Relaxed structures from a DFT study of P on B's site in Al7BN8 (Cm)

They can include metastable forms and reference structures, such as a clean host or a free molecule. Learned potentials proposed many of the starting structures, and made any amorphous part.

A periodic cell (Al42B5N48P, charge +2), relaxed in r2SCAN:
96
Lattice="9.7657 0 0.0055 4.8829 -9.1373 0.0027 -0.0177 0 -10.5579" pbc="T T T"
Al 5.002 -6.089 -10.546
N 12.896 -6.101 -10.534
Al 9.886 -3.059 -10.543
N 8.014 -3.049 -10.538
N 3.127 -0.006 -10.534
Al 5.008 -0.006 -10.545
Al 7.357 -7.634 -9.717
Al 12.248 -7.591 -9.668
Al 2.486 -4.617 -9.655
Al 7.368 -4.534 -9.653
Al 7.364 -1.561 -9.669
Al 2.475 -1.515 -9.718
N 5.491 -7.646 -9.634
N 10.364 -7.592 -9.639
N 10.373 -4.599 -9.633
N 5.49 -4.549 -9.634
N 5.48 -1.556 -9.642
N 10.374 -1.502 -9.631
Al 4.898 -7.562 -7.892
Al 9.914 -7.61 -7.863
Al 4.95 -4.588 -7.865
Al 9.835 -4.562 -7.863
Al 9.782 -1.587 -7.888
Al 5.032 -1.538 -7.866
N 7.926 -7.752 -7.799
N 12.777 -7.503 -7.803
N 3.035 -4.709 -7.805
N 7.92 -4.444 -7.802
N 7.894 -1.653 -7.804
N 3.044 -1.397 -7.798
N 5.539 -6.107 -6.998
N 10.586 -6.085 -7.006
B 12.216 -6.092 -6.982
Al 7.367 -6.036 -6.961
Al 2.483 -3.115 -6.965
N 5.701 -3.063 -7.009
B 7.332 -3.061 -6.986
N 10.422 -3.043 -6.995
N 0.806 -0.005 -7.019
P 2.489 -0.004 -7.009
N 5.523 -0.005 -6.992
Al 7.374 -0.009 -6.983
N 12.744 -6.099 -5.402
N 7.862 -3.053 -5.406
N 3.001 -0.008 -5.403
Al 4.875 -6.095 -5.274
N 8.019 -6.099 -5.258
Al 9.759 -3.055 -5.271
N 3.137 -3.047 -5.262
N 8.001 -0.008 -5.258
Al 9.899 -6.089 -5.248
Al 5.017 -3.061 -5.249
Al 0.083 -0.006 -5.206
Al 4.953 -0.005 -5.25
N 5.504 -7.6 -4.36
N 10.378 -7.637 -4.351
Al 12.259 -7.645 -4.356
N 5.499 -4.606 -4.357
Al 7.379 -4.601 -4.357
Al 2.498 -4.548 -4.362
N 10.383 -4.544 -4.356
N 5.494 -1.511 -4.353
Al 7.376 -1.508 -4.356
N 10.385 -1.548 -4.358
Al 7.371 -7.539 -4.318
Al 2.486 -1.611 -4.32
Al 4.955 -7.628 -2.569
Al 9.851 -7.607 -2.566
Al 4.961 -4.562 -2.577
Al 9.844 -4.587 -2.577
Al 4.967 -1.542 -2.568
Al 9.841 -1.519 -2.566
N 12.809 -7.746 -2.524
N 7.933 -7.498 -2.514
N 7.925 -4.706 -2.52
N 3.042 -4.444 -2.524
N 3.049 -1.651 -2.518
N 7.929 -1.405 -2.524
N 5.717 -6.096 -1.739
B 7.341 -6.081 -1.724
N 10.436 -6.094 -1.715
Al 12.274 -6.097 -1.702
B 2.457 -3.074 -1.726
N 5.552 -3.054 -1.715
Al 7.39 -3.054 -1.705
N 10.6 -3.052 -1.737
N 0.668 -0.004 -1.717
Al 2.507 -0.007 -1.711
N 5.715 -0.005 -1.739
B 7.342 -0.007 -1.727
N 7.875 -6.087 -0.122
N 2.989 -3.063 -0.123
N 7.867 -0.009 -0.125
Al 9.775 -6.089 -0.005
Al 4.889 -3.062 -0.006
Al 9.761 -0.005 -0.004

A periodic cell (Al42B5N48P), relaxed in r2SCAN:
96
Lattice="9.7657 0 0.0055 4.8829 -9.1373 0.0027 -0.0177 0 -10.5579" pbc="T T T"
Al 4.897 -9.124 -10.539
Al 9.909 -9.133 -10.532
Al 4.997 -6.068 -10.523
Al 9.77 -6.058 -10.543
N 12.893 -6.069 -10.521
Al 4.83 -3.018 -10.517
N 8.05 -3.044 -10.532
Al 9.922 -3.045 -10.543
N 3.134 -0.024 -10.493
Al 7.362 -7.628 -9.667
Al 12.244 -7.568 -9.65
Al 2.534 -1.633 -9.736
N 5.605 -1.515 -9.705
Al 7.433 -1.534 -9.67
N 5.488 -7.62 -9.608
N 10.358 -7.573 -9.635
N 10.407 -4.571 -9.62
Al 2.544 -4.53 -9.606
N 5.487 -4.531 -9.626
Al 7.366 -4.508 -9.626
N 10.414 -1.489 -9.613
N 3.44 -2.472 -8.392
Al 5.019 -1.674 -7.96
Al 9.852 -7.631 -7.86
Al 4.855 -7.519 -7.86
Al 9.861 -4.561 -7.851
Al 4.86 -4.507 -7.868
Al 9.831 -1.537 -7.853
N 7.893 -7.599 -7.778
N 12.734 -7.566 -7.791
N 7.952 -4.408 -7.785
N 7.937 -1.648 -7.794
N 2.972 -4.932 -7.733
P 7.331 -9.09 -7.004
N 5.585 -9.035 -6.958
B 12.19 -6.164 -6.991
N 10.542 -6.128 -6.988
N 5.506 -6.046 -6.988
Al 2.526 -3.233 -7.043
N 5.794 -3.078 -6.98
B 7.363 -3.063 -6.978
N 10.457 -3.027 -6.988
N 5.44 -0.08 -7.03
Al 7.325 -0.051 -6.983
Al 7.336 -5.969 -6.948
N 12.726 -6.129 -5.369
N 7.893 -3.037 -5.368
N 7.844 -9.049 -5.309
Al 4.854 -6.072 -5.266
N 3.137 -3.032 -5.304
Al 5.024 -3.042 -5.265
Al 9.778 -3.033 -5.27
Al 4.898 -0.006 -5.263
Al 4.92 -9.1 -5.189
N 7.988 -6.068 -5.229
Al 9.867 -6.089 -5.244
N 7.949 -0.001 -5.242
Al 2.496 -4.55 -4.396
N 10.38 -4.539 -4.365
Al 2.484 -1.564 -4.369
N 5.488 -1.499 -4.35
N 10.375 -1.516 -4.363
N 5.474 -7.567 -4.325
N 10.35 -7.638 -4.345
Al 12.231 -7.64 -4.333
Al 7.345 -7.507 -4.275
N 5.495 -4.581 -4.347
Al 7.373 -4.57 -4.337
Al 7.367 -1.501 -4.342
Al 9.841 -7.591 -2.556
Al 9.835 -4.571 -2.584
N 3.039 -4.458 -2.584
Al 4.954 -4.541 -2.569
N 3.045 -1.624 -2.567
Al 4.96 -1.532 -2.566
Al 9.84 -1.502 -2.57
N 12.799 -7.735 -2.502
Al 4.946 -7.61 -2.542
N 7.924 -7.468 -2.468
N 7.92 -4.689 -2.504
N 7.927 -1.386 -2.511
B 2.463 -3.081 -1.779
N 10.577 -3.04 -1.77
N 5.559 -9.13 -1.703
N 10.595 -9.121 -1.734
B 12.236 -9.121 -1.709
N 5.709 -6.077 -1.717
B 7.344 -6.071 -1.689
N 10.431 -6.073 -1.708
Al 12.272 -6.066 -1.692
N 5.547 -3.038 -1.699
Al 7.385 -3.036 -1.682
Al 2.517 -0.009 -1.69
N 2.963 -3.085 -0.327
N 12.791 -9.108 -0.124
N 7.878 -6.072 -0.097

A periodic cell (Al42B5N48P, charge -2), relaxed in r2SCAN:
96
Lattice="9.7657 0 0.0055 4.8829 -9.1373 0.0027 -0.0177 0 -10.5579" pbc="T T T"
Al 4.999 -6.084 -10.55
Al 9.706 -6.134 -10.516
N 12.895 -6.109 -10.517
N 7.98 -3.051 -10.521
Al 9.852 -3.092 -10.533
Al 7.392 -7.546 -9.781
Al 2.465 -1.516 -9.765
N 5.502 -7.648 -9.661
N 10.454 -7.646 -9.683
Al 12.286 -7.62 -9.664
N 5.469 -1.552 -9.654
Al 7.34 -1.551 -9.668
N 10.346 -1.528 -9.652
N 5.481 -4.551 -9.624
Al 7.371 -4.561 -9.606
N 10.343 -4.624 -9.613
Al 12.226 -4.639 -9.614
N 8.215 -6.947 -8.288
N 3.04 -1.628 -7.966
Al 4.931 -7.617 -7.892
Al 9.861 -7.546 -7.911
Al 4.943 -4.592 -7.853
Al 9.758 -4.635 -7.852
Al 9.71 -1.626 -7.897
Al 4.948 -1.519 -7.87
N 12.787 -7.516 -7.797
N 3.039 -4.748 -7.784
N 7.86 -4.288 -7.75
N 7.818 -1.611 -7.81
N 0.567 -0.09 -7.053
Al 12.191 -9.12 -6.952
N 5.554 -6.124 -7.011
N 10.653 -6.085 -6.987
B 12.236 -6.089 -6.983
Al 7.398 -5.997 -7.027
Al 2.461 -3.12 -6.969
N 10.382 -3.094 -7.011
N 5.665 -3.042 -7.011
B 7.303 -3.018 -7.007
N 10.292 -9.11 -6.932
P 2.332 -0.39 -6.796
N 12.797 -6.103 -5.387
N 7.868 -3.037 -5.402
Al 4.909 -6.116 -5.288
N 8.028 -6.107 -5.279
Al 9.919 -6.099 -5.26
Al 5.013 -3.065 -5.254
Al 9.753 -3.068 -5.28
N 3.144 -3.091 -5.249
Al 0.061 -0.048 -5.234
N 7.97 -0.004 -5.233
Al 9.789 -9.126 -5.084
N 5.518 -7.629 -4.382
Al 2.504 -4.569 -4.352
N 5.513 -4.62 -4.367
Al 7.391 -4.586 -4.382
N 10.386 -4.552 -4.352
Al 2.474 -1.569 -4.367
N 5.568 -1.573 -4.35
N 10.47 -7.568 -4.328
Al 12.297 -7.627 -4.335
N 10.335 -1.581 -4.337
Al 7.402 -1.519 -4.336
Al 7.404 -7.514 -4.219
N 8.229 -9.122 -4.109
Al 4.984 -7.626 -2.577
Al 9.777 -7.613 -2.6
Al 4.938 -4.56 -2.587
N 7.916 -4.612 -2.564
Al 9.825 -4.608 -2.568
Al 4.863 -1.539 -2.625
Al 9.862 -1.547 -2.552
N 12.835 -7.764 -2.502
N 3.03 -4.526 -2.523
N 7.941 -1.391 -2.496
N 7.881 -7.273 -2.421
N 2.974 -1.87 -2.444
Al 2.585 -0.011 -1.928
N 0.715 -0.011 -1.759
N 5.699 -0.019 -1.766
N 5.669 -6.063 -1.747
N 10.416 -6.116 -1.69
Al 12.255 -6.137 -1.683
B 7.348 -6.011 -1.714
B 2.45 -3.115 -1.698
N 10.56 -3.1 -1.709
N 5.525 -3.042 -1.724
Al 7.367 -3.027 -1.701
B 7.353 -0.025 -1.736
N 7.834 -5.988 -0.228
N 8.013 -9.124 -0.061
N 2.973 -3.118 -0.104
N 7.907 -0.026 -0.14
Al 4.871 -3.066 -0.006
Al 0.043 -0.017 -0.04
Al 5.01 -0.01 -0.016

A periodic cell (Al42B5N48P, charge -4), relaxed in r2SCAN:
96
Lattice="9.7657 0 0.0055 4.8829 -9.1373 0.0027 -0.0177 0 -10.5579" pbc="T T T"
Al 4.955 -6.059 -10.542
Al 9.733 -6.059 -10.548
N 12.85 -6.039 -10.501
Al 4.822 -2.993 -10.548
Al 7.324 -7.673 -9.667
Al 7.344 -4.519 -9.695
N 5.573 -1.491 -9.715
Al 7.408 -1.526 -9.748
N 10.334 -1.509 -9.666
N 5.435 -7.609 -9.648
N 10.348 -7.565 -9.625
Al 12.218 -7.543 -9.628
N 10.382 -4.565 -9.622
Al 2.519 -4.488 -9.596
N 5.457 -4.52 -9.648
Al 2.485 -1.496 -9.62
N 3.432 -2.452 -8.348
Al 4.816 -7.517 -7.894
N 7.917 -7.501 -7.879
Al 4.844 -4.494 -7.883
Al 9.834 -4.547 -7.853
N 7.929 -4.422 -7.869
Al 5.018 -1.649 -7.944
N 7.878 -1.633 -7.885
Al 9.753 -1.544 -7.902
Al 9.823 -7.624 -7.839
N 12.699 -7.535 -7.77
N 2.959 -4.904 -7.728
P 2.329 -0.015 -7.511
N 5.461 -9.055 -7.069
B 7.357 -3.074 -7.058
N 10.536 -6.109 -6.987
B 12.191 -6.149 -6.983
N 5.503 -6.048 -7.019
Al 2.512 -3.201 -6.999
N 5.77 -3.085 -7.02
N 10.437 -3.009 -6.997
N 5.435 -0.064 -6.987
Al 7.327 -0.066 -6.955
Al 7.348 -5.967 -6.948
N 7.888 -3.043 -5.618
N 12.765 -6.125 -5.378
Al 4.899 -6.061 -5.273
N 3.163 -3.043 -5.277
Al 5.066 -3.036 -5.267
Al 4.997 -9.113 -5.239
Al 9.87 -6.091 -5.236
N 7.994 -6.029 -5.21
Al 9.73 -3.031 -5.235
Al 4.894 -0.014 -5.162
N 7.999 -0.045 -5.226
N 8.054 -9.088 -4.69
Al 2.518 -4.554 -4.373
N 5.53 -4.575 -4.354
N 10.412 -4.551 -4.378
N 10.41 -1.515 -4.385
Al 12.284 -7.66 -4.332
N 5.49 -7.561 -4.347
N 10.436 -7.594 -4.336
Al 7.459 -4.424 -4.264
Al 7.48 -1.652 -4.265
Al 2.524 -1.558 -4.3
N 5.586 -1.54 -4.339
Al 7.388 -7.508 -4.226
Al 4.947 -7.621 -2.56
Al 9.808 -7.563 -2.576
N 3.072 -4.465 -2.563
Al 4.993 -4.548 -2.573
Al 9.746 -4.508 -2.612
Al 9.757 -1.561 -2.614
Al 4.98 -1.527 -2.584
N 12.807 -7.661 -2.49
N 3.052 -1.739 -2.488
N 7.9 -7.445 -2.4
N 7.867 -4.873 -2.4
N 7.888 -1.165 -2.402
Al 7.454 -3.029 -1.89
N 10.6 -3.045 -1.756
Al 2.521 -0.044 -1.76
N 10.565 -9.073 -1.739
B 12.235 -9.044 -1.704
N 5.665 -6.106 -1.706
B 7.362 -6.131 -1.656
N 10.408 -6.037 -1.713
Al 12.25 -6.028 -1.692
B 2.488 -3.041 -1.732
N 5.572 -3.033 -1.71
N 0.669 -0.022 -1.746
N 2.954 -3.055 -0.258
N 12.764 -9.046 -0.096
N 7.849 -6.104 -0.068
N 8.033 -3.047 -0.057
Al 4.885 -9.127 -0.024
Al 9.898 -9.107 0
Al 9.904 -3.051 -0.021
N 3.156 -0.011 -0.02

A periodic cell (Al42B5N48P, charge -1, atomic moments summing to 0.6 μB), relaxed in r2SCAN:
96
Lattice="9.7657 0 0.0055 4.8829 -9.1373 0.0027 -0.0177 0 -10.5579" pbc="T T T"
Al 4.909 -9.129 -10.536
Al 9.915 -9.125 -10.537
Al 5.01 -6.067 -10.523
Al 9.764 -6.078 -10.544
N 12.907 -6.061 -10.519
Al 9.92 -3.058 -10.536
Al 4.822 -3.021 -10.499
N 8.05 -3.045 -10.533
N 3.136 -0.013 -10.512
Al 2.531 -1.617 -9.754
Al 7.388 -7.58 -9.688
N 10.428 -7.583 -9.675
Al 12.282 -7.573 -9.654
N 5.607 -1.513 -9.717
Al 7.43 -1.533 -9.677
N 5.496 -7.626 -9.618
N 10.397 -4.588 -9.615
Al 2.537 -4.537 -9.591
N 5.497 -4.534 -9.619
Al 7.379 -4.524 -9.622
N 10.408 -1.498 -9.603
N 3.44 -2.415 -8.396
N 8.063 -7.242 -8.05
Al 5.031 -1.646 -7.962
Al 9.837 -7.578 -7.907
Al 4.907 -7.541 -7.851
Al 4.867 -4.51 -7.858
N 12.768 -7.55 -7.791
Al 9.839 -4.585 -7.842
N 7.933 -4.333 -7.771
N 7.897 -1.626 -7.801
Al 9.781 -1.567 -7.846
N 2.985 -4.892 -7.726
N 10.595 -6.12 -6.983
B 12.203 -6.146 -6.986
N 5.52 -6.047 -6.988
Al 7.366 -5.963 -7.004
Al 2.514 -3.163 -7.034
N 5.775 -3.063 -6.975
N 10.43 -3.051 -6.988
B 7.353 -3.047 -6.992
N 5.424 -0.046 -7.038
Al 7.314 -0.02 -6.985
N 5.489 -9.108 -6.924
P 2.325 -0.267 -6.813
N 12.745 -6.132 -5.356
N 7.883 -3.027 -5.364
Al 4.866 -6.079 -5.272
N 7.986 -6.073 -5.252
Al 9.865 -6.097 -5.263
N 3.132 -3.053 -5.279
Al 5.012 -3.047 -5.263
Al 9.765 -3.045 -5.271
Al 4.888 -0.003 -5.264
Al 4.879 -9.124 -5.161
N 7.849 -9.107 -5.184
N 7.915 -0.001 -5.228
Al 2.493 -4.565 -4.397
Al 7.373 -4.574 -4.361
N 10.376 -4.55 -4.366
N 5.466 -7.58 -4.328
N 10.349 -7.634 -4.345
Al 12.223 -7.634 -4.328
Al 7.342 -7.516 -4.297
N 5.496 -4.585 -4.347
Al 2.467 -1.6 -4.33
N 5.478 -1.506 -4.345
Al 7.35 -1.507 -4.337
N 10.353 -1.538 -4.34
Al 9.834 -7.592 -2.562
Al 9.828 -4.578 -2.588
N 3.034 -4.466 -2.58
Al 4.949 -4.545 -2.571
Al 4.951 -1.542 -2.561
Al 9.828 -1.513 -2.555
N 12.799 -7.738 -2.499
Al 4.946 -7.611 -2.544
N 7.919 -7.469 -2.492
N 7.915 -4.678 -2.533
N 3.037 -1.652 -2.536
N 7.917 -1.39 -2.506
B 2.46 -3.089 -1.775
N 10.573 -3.051 -1.762
N 5.558 -9.136 -1.706
N 10.593 -9.127 -1.744
B 12.236 -9.126 -1.708
N 5.704 -6.078 -1.729
B 7.351 -6.059 -1.707
N 10.431 -6.076 -1.716
Al 12.271 -6.071 -1.684
N 5.54 -3.047 -1.69
Al 7.38 -3.045 -1.681
Al 2.517 -0.005 -1.7
N 2.954 -3.099 -0.313
N 7.873 -6.048 -0.183
N 12.809 -9.118 -0.135

A periodic cell (Al42B5N48P, charge +1, atomic moments summing to 0.4 μB), relaxed in r2SCAN:
96
Lattice="9.7657 0 0.0055 4.8829 -9.1373 0.0027 -0.0177 0 -10.5579" pbc="T T T"
Al 4.994 -6.09 -10.543
N 12.888 -6.082 -10.526
Al 4.846 -3.061 -10.54
Al 9.899 -3.058 -10.548
N 8.021 -3.05 -10.536
N 3.119 -0.035 -10.518
Al 4.999 -0.01 -10.54
Al 7.356 -7.646 -9.71
Al 12.246 -7.585 -9.662
Al 2.515 -1.593 -9.669
Al 7.368 -1.56 -9.664
N 5.487 -7.645 -9.63
N 10.358 -7.593 -9.639
Al 2.515 -4.559 -9.621
N 5.496 -4.561 -9.637
N 10.384 -4.595 -9.633
Al 7.371 -4.533 -9.648
N 5.493 -1.548 -9.648
N 10.39 -1.508 -9.629
Al 9.902 -7.624 -7.86
Al 4.885 -7.549 -7.885
Al 4.899 -4.553 -7.877
Al 9.854 -4.567 -7.86
Al 4.964 -1.581 -7.883
Al 9.802 -1.583 -7.885
N 7.917 -7.683 -7.794
N 12.77 -7.55 -7.802
N 3.001 -4.85 -7.751
N 7.933 -4.429 -7.799
N 7.909 -1.66 -7.803
N 3.022 -1.294 -7.755
Al 2.538 -3.118 -7.089
N 5.671 -9.111 -6.999
P 7.357 -9.067 -6.983
N 5.525 -6.082 -7.002
N 10.565 -6.112 -6.995
B 12.207 -6.136 -6.972
Al 7.353 -6.002 -6.957
N 5.725 -3.064 -7
B 7.346 -3.061 -6.991
N 10.45 -3.043 -7.006
N 5.507 -0.034 -7.001
Al 7.36 -0.036 -6.984
N 7.869 -9.105 -5.371
N 12.737 -6.129 -5.384
N 7.877 -3.051 -5.399
Al 4.867 -6.092 -5.277
Al 5.009 -3.06 -5.26
Al 9.776 -3.054 -5.289
N 3.13 -3.048 -5.317
Al 4.942 -0.01 -5.255
N 7.983 -0.012 -5.25
Al 4.948 -9.134 -5.2
N 8.004 -6.092 -5.247
Al 9.885 -6.096 -5.246
N 5.491 -7.594 -4.35
Al 2.496 -4.551 -4.401
N 5.496 -4.601 -4.358
Al 7.377 -4.59 -4.353
N 10.379 -4.547 -4.367
Al 2.488 -1.609 -4.356
N 5.491 -1.514 -4.353
Al 7.373 -1.516 -4.354
N 10.384 -1.543 -4.37
Al 12.248 -7.651 -4.341
N 10.366 -7.644 -4.344
Al 7.36 -7.529 -4.298
Al 4.948 -7.63 -2.561
Al 9.844 -7.608 -2.558
Al 4.955 -4.56 -2.579
Al 9.841 -4.586 -2.585
N 3.038 -4.457 -2.568
N 3.045 -1.646 -2.556
Al 4.961 -1.547 -2.568
Al 9.837 -1.52 -2.577
N 12.801 -7.75 -2.509
N 7.926 -7.496 -2.495
N 7.922 -4.706 -2.518
N 7.924 -1.405 -2.522
B 2.459 -3.072 -1.766
N 10.584 -3.051 -1.76
N 5.711 -6.097 -1.736
B 7.342 -6.089 -1.711
N 10.432 -6.091 -1.715
Al 12.272 -6.083 -1.699
N 5.546 -3.055 -1.705
Al 7.385 -3.055 -1.697
N 0.666 -0.01 -1.719
Al 2.506 -0.025 -1.7
N 5.709 -0.006 -1.735
B 7.343 -0.006 -1.716
N 2.976 -3.07 -0.246
N 7.878 -6.093 -0.118
N 7.876 -0.005 -0.124
Al 9.782 -6.082 0.001
Al 0.009 -0.014 -0.002

A periodic cell (Al42B5N48P, charge -1, atomic moments summing to 0.6 μB), relaxed in r2SCAN:
96
Lattice="9.7657 0 0.0055 4.8829 -9.1373 0.0027 -0.0177 0 -10.5579" pbc="T T T"
Al 5.035 -6.099 -10.55
N 8.029 -9.135 -10.528
Al 9.7 -6.142 -10.497
N 12.925 -6.104 -10.526
Al 4.88 -3.086 -10.546
N 8.003 -3.082 -10.518
Al 9.871 -3.094 -10.53
Al 5.025 -0.018 -10.542
Al 7.406 -7.583 -9.651
N 10.484 -7.641 -9.69
Al 12.312 -7.615 -9.668
Al 7.354 -1.579 -9.657
Al 2.469 -1.531 -9.721
N 5.498 -7.651 -9.635
Al 2.476 -4.642 -9.625
N 5.51 -4.571 -9.619
Al 7.408 -4.614 -9.6
N 10.362 -4.622 -9.618
N 5.478 -1.572 -9.639
N 10.356 -1.538 -9.633
N 8.342 -6.7 -8.333
Al 4.909 -7.607 -7.878
Al 9.927 -7.49 -7.925
Al 9.735 -4.656 -7.859
N 3.02 -1.627 -7.887
Al 9.707 -1.647 -7.886
Al 4.962 -1.52 -7.858
N 12.794 -7.502 -7.789
N 3.068 -4.745 -7.785
Al 4.974 -4.591 -7.847
N 7.827 -1.595 -7.798
N 7.847 -4.229 -7.728
P 2.349 -0.061 -7.416
N 10.316 -9.084 -6.992
Al 12.204 -9.108 -6.962
N 5.572 -6.133 -6.999
N 10.682 -6.065 -6.962
B 12.246 -6.078 -6.966
Al 7.411 -5.919 -7.009
Al 2.456 -3.171 -6.954
N 10.385 -3.101 -6.998
N 5.656 -3.026 -6.99
B 7.301 -2.992 -6.995
N 0.641 -0.112 -7.039
N 12.794 -6.103 -5.37
N 7.858 -3.021 -5.376
Al 4.91 -6.109 -5.272
N 8.027 -6.099 -5.274
Al 9.751 -3.073 -5.267
Al 9.914 -6.108 -5.246
N 3.113 -3.066 -5.235
Al 4.993 -3.045 -5.24
Al 0.112 -0.04 -5.218
Al 4.864 0.001 -5.202
N 7.998 -0.007 -5.245
N 3.063 -0.041 -4.957
N 5.498 -7.613 -4.361
N 5.508 -4.601 -4.367
Al 7.39 -4.59 -4.376
Al 7.391 -7.58 -4.313
N 10.421 -7.626 -4.329
Al 12.281 -7.646 -4.341
Al 2.503 -4.568 -4.345
N 10.39 -4.561 -4.341
Al 2.493 -1.602 -4.262
N 10.369 -1.586 -4.33
N 5.522 -1.524 -4.336
Al 7.383 -1.503 -4.339
Al 4.966 -7.64 -2.576
Al 9.847 -7.604 -2.562
N 7.934 -4.677 -2.561
Al 4.962 -4.578 -2.585
Al 9.844 -4.604 -2.563
Al 4.959 -1.559 -2.567
Al 9.847 -1.538 -2.55
N 12.821 -7.764 -2.5
N 7.929 -7.453 -2.499
N 3.05 -4.477 -2.514
N 7.935 -1.41 -2.497
N 3.042 -1.723 -2.439
N 5.695 -6.102 -1.763
Al 7.416 -9.132 -1.713
B 7.362 -6.094 -1.737
N 10.431 -6.103 -1.677
Al 12.27 -6.113 -1.679
B 2.476 -3.077 -1.692
N 5.552 -3.073 -1.706
Al 7.393 -3.076 -1.694
N 10.593 -3.072 -1.715
N 0.689 -0.015 -1.716
N 5.717 -0.023 -1.741
B 7.36 -0.029 -1.718
N 7.833 -6.075 -0.263
N 2.991 -3.099 -0.115
N 7.905 -0.041 -0.127
Al 0.028 -0.023 0.001

A periodic cell (Al42B5N48P, charge -2), relaxed in r2SCAN:
96
Lattice="9.7657 0 0.0055 4.8829 -9.1373 0.0027 -0.0177 0 -10.5579" pbc="T T T"
Al 4.964 -6.027 -10.546
N 12.858 -6.045 -10.524
Al 4.768 -2.974 -10.487
N 8.01 -3.03 -10.539
N 5.441 -7.589 -9.669
Al 7.328 -7.629 -9.727
N 10.349 -7.56 -9.652
Al 12.219 -7.551 -9.667
N 5.58 -1.472 -9.695
Al 7.409 -1.514 -9.685
N 10.327 -1.486 -9.668
N 10.367 -4.564 -9.629
Al 2.501 -4.508 -9.611
N 5.457 -4.502 -9.631
Al 7.334 -4.492 -9.629
Al 2.482 -1.47 -9.614
N 3.465 -2.437 -8.354
Al 9.822 -7.608 -7.866
Al 4.818 -7.499 -7.912
N 7.917 -7.472 -7.942
Al 4.825 -4.46 -7.88
Al 9.837 -4.541 -7.86
Al 5.031 -1.624 -7.921
Al 9.762 -1.518 -7.903
N 12.696 -7.531 -7.807
N 7.931 -4.386 -7.789
N 7.878 -1.634 -7.803
N 2.943 -4.897 -7.745
P 7.217 -9.121 -7.499
N 5.459 -9.039 -7.074
N 10.53 -6.098 -6.999
B 12.167 -6.142 -7.005
N 5.483 -6.025 -7.028
Al 7.325 -5.983 -6.979
Al 2.52 -3.194 -7.025
N 5.785 -3.067 -6.975
B 7.352 -3.055 -6.984
N 10.444 -2.994 -7.02
N 5.418 -0.035 -6.976
Al 7.31 -0.019 -6.967
N 12.74 -6.106 -5.391
N 7.908 -3.034 -5.392
Al 4.994 -9.095 -5.251
Al 4.862 -6.055 -5.293
Al 9.863 -6.087 -5.254
N 3.132 -3.034 -5.283
Al 5.023 -3.02 -5.261
Al 9.784 -3.018 -5.292
Al 9.738 -9.131 -5.159
N 12.875 -9.127 -5.246
N 7.979 -6.068 -5.25
N 8.055 -9.094 -4.553
N 5.474 -7.544 -4.358
N 5.49 -4.569 -4.352
Al 7.37 -4.559 -4.359
Al 2.494 -4.55 -4.389
N 10.375 -4.527 -4.38
Al 7.403 -1.494 -4.353
N 10.372 -1.519 -4.377
N 10.428 -7.58 -4.347
Al 12.272 -7.623 -4.347
Al 2.496 -1.572 -4.289
N 5.558 -1.527 -4.338
Al 7.361 -7.503 -4.232
Al 4.951 -7.584 -2.573
Al 9.799 -7.572 -2.598
Al 9.817 -4.554 -2.596
N 3.03 -4.479 -2.576
Al 4.935 -4.52 -2.568
Al 4.922 -1.527 -2.589
Al 9.837 -1.494 -2.588
N 12.805 -7.724 -2.503
N 7.905 -4.63 -2.53
N 3.009 -1.756 -2.481
N 7.927 -1.365 -2.509
N 7.891 -7.331 -2.419
N 5.563 -9.111 -1.752
Al 7.418 -9.133 -1.804
N 10.58 -9.104 -1.766
N 10.547 -3.039 -1.771
B 12.225 -9.104 -1.733
N 10.411 -6.062 -1.718
Al 12.253 -6.064 -1.702
N 5.683 -6.044 -1.728
B 7.339 -6.043 -1.676
B 2.451 -3.037 -1.725
N 5.517 -3.017 -1.677
Al 7.357 -3.009 -1.69
N 2.906 -3.054 -0.249
N 12.771 -9.089 -0.144
N 7.847 -6.023 -0.112
Al 4.898 -9.108 -0.029
N 8.039 -9.125 -0.049
Al 9.905 -9.107 -0.009
Al 9.749 -6.05 0.002
Al 9.907 -3.038 -0.006
